Relaxed structures: Pnma Sr2Si(100) on F-43m CdTe(110)

3 cells of Sr2Si(100) on 5 of CdTe(110), with [011] along [1-11]; the film is strained by +4.2% and −1.6% in the plane and −0.9% along its normal. The learned potential PET-MAD placed the film on the substrate, for up to three pairs of terminations. DFT then relaxed up to 6 Å on each side of the interface, with the rest of the substrate held and the rest of the film rigid, and the same atoms of each slab alone.

The strained slab of Pnma Sr2Si(100) alone (36 Si and 72 Sr atoms), relaxed in r2SCAN+rVV10:
108
Lattice="-9.2304 6.5269 0 -4.6152 -13.0538 0 0 0 38.4" pbc="T T F"
Sr -5.692 -10.057 7.66
Sr -10.308 -1.354 7.66
Sr -5.692 0.821 7.66
Sr -7.508 -6.516 8.148
Sr -2.894 -4.34 8.149
Sr -7.508 4.362 8.148
Si -8.837 -9.528 8.936
Si -4.222 -7.352 8.936
Si -8.838 1.351 8.936
Si -13.642 -6.219 9.312
Si -9.027 -4.043 9.312
Si -4.413 -1.867 9.312
Sr -12.001 -3.707 9.962
Sr -7.387 -1.531 9.963
Sr -2.771 0.644 9.963
Sr -10.1 -6.998 10.945
Sr -5.486 -4.822 10.945
Sr -10.099 3.88 10.945
Sr -6.294 -8.988 11.311
Sr -10.91 -0.286 11.311
Sr -6.294 1.889 11.311
Sr -13.616 -5.943 12.45
Sr -4.385 -1.591 12.45
Sr -9.001 -3.767 12.45
Si -7.486 -6.511 13.199
Si -2.87 -4.336 13.199
Si -12.101 -3.249 13.182
Si -7.486 -1.074 13.182
Si -2.871 1.102 13.182
Si -7.486 4.367 13.199
Sr -9 -9.196 13.968
Sr -4.385 -7.021 13.968
Sr -9 1.682 13.968
Sr -10.895 -5.713 15.05
Sr -6.28 -3.537 15.05
Sr -1.665 -1.361 15.05
Sr -5.537 -10.266 15.341
Sr -10.152 -1.563 15.341
Sr -5.537 0.612 15.341
Sr -7.431 -6.783 16.419
Sr -2.815 -4.607 16.419
Sr -7.431 4.095 16.419
Si -8.942 -9.469 17.19
Si -4.327 -7.293 17.19
Si -13.554 -6.205 17.205
Si -8.939 -4.029 17.205
Si -4.324 -1.854 17.205
Si -8.942 1.409 17.19
Sr -12.043 -3.518 17.976
Sr -7.427 -1.342 17.976
Sr -2.812 0.833 17.976
Sr -10.152 -7.003 19.055
Sr -5.537 -4.827 19.055
Sr -10.152 3.875 19.055
Sr -6.28 -8.978 19.346
Sr -10.896 -0.275 19.346
Sr -6.28 1.9 19.346
Sr -13.613 -5.934 20.428
Sr -8.998 -3.758 20.428
Sr -4.383 -1.583 20.428
Si -7.486 -6.511 21.215
Si -2.87 -4.336 21.215
Si -12.101 -3.249 21.198
Si -7.486 -1.074 21.198
Si -2.871 1.102 21.198
Si -7.486 4.367 21.215
Sr -9 -9.196 21.984
Sr -4.385 -7.021 21.984
Sr -9 1.682 21.984
Sr -10.895 -5.713 23.066
Sr -6.28 -3.537 23.066
Sr -1.665 -1.361 23.066
Sr -5.537 -10.266 23.357
Sr -10.152 -1.563 23.357
Sr -5.537 0.612 23.357
Sr -7.431 -6.783 24.435
Sr -2.815 -4.607 24.435
Sr -7.431 4.095 24.435
Si -8.942 -9.469 25.206
Si -4.327 -7.293 25.206
Si -13.554 -6.205 25.221
Si -8.939 -4.029 25.221
Si -4.324 -1.854 25.221
Si -8.942 1.409 25.206
Sr -12.031 -3.532 25.936
Sr -7.415 -1.357 25.936
Sr -2.8 0.819 25.936
Sr -10.128 -7.005 27.106
Sr -5.513 -4.83 27.106
Sr -10.128 3.873 27.106
Sr -6.317 -8.997 27.408
Sr -10.932 -0.295 27.408
Sr -6.317 1.881 27.408
Sr -4.419 -12.27 28.424
Sr -9.034 -3.568 28.424
Sr -4.419 -1.392 28.424
Si -12.014 -3.227 29.104
Si -7.399 -1.051 29.104
Si -2.784 1.125 29.104
Si -7.596 -6.458 29.459
Si -2.981 -4.282 29.459
Si -7.596 4.42 29.459
Sr -8.929 -9.477 30.204
Sr -4.314 -7.301 30.204
Sr -8.929 1.401 30.204
Sr -10.729 -5.93 30.732
Sr -6.114 -3.754 30.732
Sr -1.499 -1.578 30.732
